Relaxed structures from a DFT study of P on Si's site next to interstitial H in Si2N2O (Cmc21)

They can include metastable forms, forms that only their symmetry keeps from distorting, and reference structures, such as a clean host or a free molecule. Many lattices were held, and may come from another functional. Learned potentials proposed many of the starting structures, and made any amorphous part.

A supercell with the defect (1 H, 32 N, 16 O, 1 P and 31 Si atoms), relaxed in r2SCAN:
81
Lattice="8.8847 5.501 0 4.4423 -8.2515 4.8559 4.4423 2.7505 -9.7118" pbc="T T T"
Si 7.282 -0.828 -7.287
Si 6.001 1.926 -7.282
Si 11.759 1.93 -7.293
Si 10.45 4.672 -7.281
O 4.43 1.59 -7.053
O 8.881 4.332 -7.024
N 6.912 0.678 -6.523
N 10.815 0.705 -6.535
N 6.38 3.431 -6.521
N 11.402 3.442 -6.534
N 15.278 3.402 -6.535
N 10.823 6.181 -6.524
Si 6.04 -1.942 -4.86
Si 11.732 -1.907 -4.852
Si 7.327 0.824 -4.865
Si 10.46 0.846 -4.855
Si 16.183 0.784 -4.875
Si 11.78 3.584 -4.86
Si 6.024 3.597 -4.845
Si 10.478 6.33 -4.847
O 13.311 -1.579 -4.654
O 8.87 -4.369 -4.628
O 8.887 1.195 -4.621
O 13.355 3.912 -4.61
N 6.387 -3.459 -4.11
N 11.366 -3.422 -4.091
N 7.013 -0.711 -4.122
N 10.817 -0.662 -4.088
N 15.808 -0.728 -4.132
N 6.411 2.093 -4.083
N 11.402 2.076 -4.102
N 10.846 4.819 -4.1
H 5.271 0.482 -3.096
Si 16.182 -0.844 -2.454
P 5.847 1.648 -2.534
Si 6.018 -3.592 -2.435
Si 11.754 -3.577 -2.421
Si 7.332 -0.843 -2.432
Si 10.469 -0.817 -2.414
Si 11.764 1.928 -2.425
Si 10.465 4.671 -2.429
O 13.333 1.587 -2.173
O 8.899 4.333 -2.184
O 8.897 -1.142 -2.135
O 4.399 1.952 -1.91
N 6.944 -4.833 -1.677
N 6.388 -2.073 -1.687
N 11.405 -2.059 -1.669
N 1.959 0.68 -1.667
N 6.955 0.698 -1.671
N 10.83 0.695 -1.667
N 6.404 3.287 -1.739
N 11.402 3.44 -1.673
Si 5.987 3.528 -0.076
Si 7.324 -4.672 -0.002
Si 2.875 -1.918 0.002
Si 6.02 -1.921 -0.009
Si 11.782 -1.918 0.008
Si 1.566 0.828 0.007
Si 7.318 0.85 0.009
Si 10.457 0.828 0.005
O 8.893 -4.329 0.25
O 4.449 -1.589 0.245
O 13.352 -1.573 0.267
O 8.888 1.165 0.265
N 6.38 -3.435 0.749
N 11.415 -3.435 0.744
N 6.953 -0.68 0.74
N 6.992 -6.191 0.773
N 1.948 -0.678 0.76
N 10.833 -0.687 0.752
N 6.355 2.054 0.755
N 11.374 2.075 0.753
Si 11.75 -3.671 2.419
Si 5.976 -3.546 2.423
Si 10.46 -0.865 2.423
Si 7.26 -6.273 2.469
O 4.411 -3.866 2.661
O 8.883 -1.17 2.668
N 6.825 -4.795 3.212
N 11.358 -2.137 3.17

A supercell with the defect (1 H, 32 N, 16 O, 1 P and 31 Si atoms), relaxed in HSE06:
81
Lattice="8.8847 5.501 0 4.4423 -8.2515 4.8559 4.4423 2.7505 -9.7118" pbc="T T T"
Si 7.281 -0.826 -7.284
Si 6.003 1.928 -7.281
Si 11.757 1.932 -7.291
Si 10.452 4.675 -7.279
O 4.429 1.609 -7.067
O 8.88 4.351 -7.037
N 6.9 0.674 -6.517
N 10.828 0.7 -6.529
N 6.392 3.427 -6.517
N 11.389 3.438 -6.528
N 15.291 3.399 -6.529
N 10.836 6.177 -6.519
Si 6.042 -1.943 -4.858
Si 11.73 -1.91 -4.85
Si 7.325 0.823 -4.863
Si 10.462 0.843 -4.854
Si 16.18 0.782 -4.874
Si 11.777 3.582 -4.857
Si 6.026 3.594 -4.845
Si 10.479 6.327 -4.845
O 13.311 -1.6 -4.661
O 8.87 -4.389 -4.639
O 8.888 1.175 -4.631
O 13.354 3.895 -4.619
N 6.399 -3.455 -4.105
N 11.354 -3.42 -4.087
N 7.001 -0.706 -4.117
N 10.83 -0.659 -4.083
N 15.796 -0.725 -4.128
N 6.425 2.098 -4.076
N 11.39 2.079 -4.097
N 10.857 4.823 -4.095
H 5.283 0.491 -3.098
Si 16.179 -0.842 -2.453
P 5.855 1.656 -2.532
Si 6.021 -3.588 -2.434
Si 11.751 -3.575 -2.42
Si 7.328 -0.837 -2.429
Si 10.47 -0.815 -2.412
Si 11.762 1.931 -2.424
Si 10.464 4.673 -2.428
O 13.333 1.608 -2.185
O 8.895 4.351 -2.195
O 8.896 -1.122 -2.148
O 4.401 1.968 -1.934
N 6.931 -4.836 -1.673
N 6.4 -2.075 -1.681
N 11.391 -2.064 -1.664
N 1.97 0.676 -1.663
N 6.946 0.698 -1.663
N 10.843 0.691 -1.661
N 6.411 3.279 -1.736
N 11.388 3.437 -1.668
Si 5.99 3.525 -0.074
Si 7.32 -4.675 -0.001
Si 2.872 -1.92 0.004
Si 6.022 -1.923 -0.007
Si 11.778 -1.921 0.009
Si 1.567 0.825 0.008
Si 7.318 0.848 0.012
Si 10.461 0.826 0.008
O 8.892 -4.351 0.237
O 4.449 -1.607 0.234
O 13.351 -1.594 0.255
O 8.89 1.146 0.258
N 11.399 -3.431 0.75
N 6.941 -0.676 0.745
N 6.976 -6.186 0.778
N 6.393 -3.431 0.754
N 1.96 -0.675 0.765
N 10.846 -0.683 0.758
N 6.369 2.058 0.761
N 11.364 2.079 0.759
Si 11.744 -3.669 2.421
Si 5.98 -3.544 2.424
Si 10.462 -0.862 2.425
Si 7.259 -6.272 2.469
O 4.412 -3.848 2.65
O 8.882 -1.15 2.656
N 6.815 -4.8 3.218
N 11.344 -2.142 3.175

A supercell with the defect (1 H, 32 N, 16 O, 1 P and 31 Si atoms), relaxed in PBEsol:
81
Lattice="8.8847 5.501 0 4.4423 -8.2515 4.8559 4.4423 2.7505 -9.7118" pbc="T T T"
Si 7.284 -0.834 -7.289
Si 5.994 1.922 -7.286
Si 11.763 1.924 -7.297
Si 10.443 4.667 -7.283
O 4.428 1.552 -7.036
O 8.879 4.295 -7.005
N 6.928 0.681 -6.532
N 10.793 0.709 -6.545
N 6.36 3.436 -6.531
N 11.419 3.445 -6.544
N 15.258 3.403 -6.543
N 10.804 6.184 -6.532
Si 6.033 -1.936 -4.862
Si 11.737 -1.9 -4.858
Si 7.33 0.833 -4.867
Si 16.185 0.787 -4.879
Si 10.453 0.852 -4.859
Si 11.784 3.59 -4.863
Si 6.022 3.607 -4.849
Si 10.476 6.337 -4.848
O 8.867 -4.335 -4.609
O 13.313 -1.541 -4.641
O 8.886 1.231 -4.6
O 13.354 3.95 -4.587
N 11.381 -3.422 -4.1
N 7.025 -0.71 -4.131
N 10.8 -0.664 -4.097
N 15.823 -0.734 -4.144
N 15.253 2.039 -4.12
N 6.402 2.099 -4.089
N 11.419 2.073 -4.111
N 10.827 4.816 -4.11
H 5.279 0.464 -3.102
Si 16.185 -0.852 -2.46
P 5.852 1.648 -2.532
Si 6.013 -3.599 -2.438
Si 11.758 -3.581 -2.425
Si 7.332 -0.844 -2.434
Si 10.462 -0.822 -2.417
Si 11.769 1.922 -2.428
Si 10.461 4.665 -2.432
O 13.332 1.546 -2.153
O 8.901 4.294 -2.16
O 8.894 -1.179 -2.118
O 4.402 1.923 -1.866
N 6.391 3.276 -1.755
N 6.962 -4.831 -1.687
N 6.367 -2.069 -1.697
N 11.424 -2.054 -1.678
N 1.942 0.682 -1.676
N 6.978 0.704 -1.677
N 10.808 0.699 -1.676
N 11.424 3.444 -1.683
Si 5.981 3.53 -0.084
Si 7.331 -4.667 -0.005
Si 2.88 -1.911 0
Si 6.015 -1.916 -0.013
Si 11.79 -1.909 0.005
Si 1.56 0.834 0.003
Si 10.451 0.834 0.004
Si 7.324 0.855 0.009
O 8.894 -4.288 0.271
O 4.45 -1.551 0.269
O 13.356 -1.531 0.288
O 8.889 1.202 0.295
N 6.361 -3.439 0.737
N 11.437 -3.434 0.734
N 6.972 -0.684 0.73
N 10.816 -0.689 0.743
N 6.336 2.051 0.746
N 11.393 2.073 0.744
N 7.019 -6.196 0.765
N 1.93 -0.68 0.75
Si 11.755 -3.68 2.415
Si 5.968 -3.55 2.417
Si 10.453 -0.873 2.42
Si 7.271 -6.28 2.468
O 4.408 -3.906 2.684
O 8.88 -1.209 2.688
N 6.843 -4.791 3.2
N 11.37 -2.141 3.16

A supercell with the defect (1 H, 32 N, 16 O, 1 P and 31 Si atoms), relaxed in RPBE:
81
Lattice="8.8847 5.501 0 4.4423 -8.2515 4.8559 4.4423 2.7505 -9.7118" pbc="T T T"
Si 7.291 -0.843 -7.292
Si 5.989 1.914 -7.287
Si 11.767 1.915 -7.298
Si 10.437 4.658 -7.284
O 4.429 1.5 -7.017
O 8.879 4.244 -6.993
N 10.763 0.717 -6.555
N 11.443 3.45 -6.553
N 15.231 3.408 -6.553
N 6.957 0.687 -6.544
N 6.333 3.443 -6.541
N 10.778 6.189 -6.54
Si 6.028 -1.928 -4.865
Si 11.743 -1.889 -4.859
Si 7.336 0.841 -4.87
Si 16.189 0.796 -4.879
Si 10.446 0.863 -4.86
Si 6.014 3.619 -4.85
Si 11.789 3.599 -4.865
Si 10.471 6.348 -4.848
O 8.863 -4.281 -4.589
O 13.315 -1.495 -4.625
O 8.885 1.28 -4.58
O 13.354 3.998 -4.576
N 15.848 -0.738 -4.151
N 11.401 -3.423 -4.109
N 7.055 -0.718 -4.142
N 10.776 -0.666 -4.106
N 15.224 2.034 -4.128
N 6.373 2.094 -4.104
N 11.443 2.069 -4.12
N 10.803 4.813 -4.118
H 5.295 0.447 -3.1
Si 16.192 -0.861 -2.459
P 5.848 1.628 -2.534
Si 6.006 -3.609 -2.439
Si 11.764 -3.588 -2.427
Si 7.343 -0.858 -2.437
Si 10.458 -0.83 -2.419
Si 11.775 1.915 -2.429
Si 10.453 4.657 -2.433
O 8.898 -1.235 -2.104
O 13.331 1.496 -2.136
O 8.901 4.238 -2.145
O 4.396 1.851 -1.83
N 6.364 3.286 -1.762
N 6.989 -4.827 -1.694
N 6.343 -2.066 -1.706
N 11.454 -2.047 -1.687
N 1.907 0.689 -1.686
N 7.007 0.705 -1.687
N 10.781 0.706 -1.685
N 11.451 3.451 -1.692
Si 5.977 3.539 -0.085
Si 7.338 -4.657 -0.004
Si 2.886 -1.9 -0.002
Si 6.009 -1.906 -0.015
Si 11.798 -1.899 0.004
Si 1.549 0.846 0.003
Si 10.445 0.845 0.002
Si 7.33 0.864 0.008
O 8.893 -4.232 0.289
O 4.45 -1.497 0.283
O 13.357 -1.48 0.307
O 8.889 1.253 0.31
N 6.333 -3.443 0.728
N 11.465 -3.438 0.724
N 1.904 -0.682 0.741
N 6.998 -0.689 0.721
N 10.791 -0.693 0.734
N 6.315 2.046 0.739
N 11.42 2.07 0.734
N 7.046 -6.2 0.759
Si 11.761 -3.688 2.413
Si 5.96 -3.557 2.415
Si 10.446 -0.881 2.418
Si 7.274 -6.287 2.47
O 4.408 -3.963 2.701
O 8.878 -1.261 2.704
N 6.873 -4.781 3.189
N 11.395 -2.135 3.152
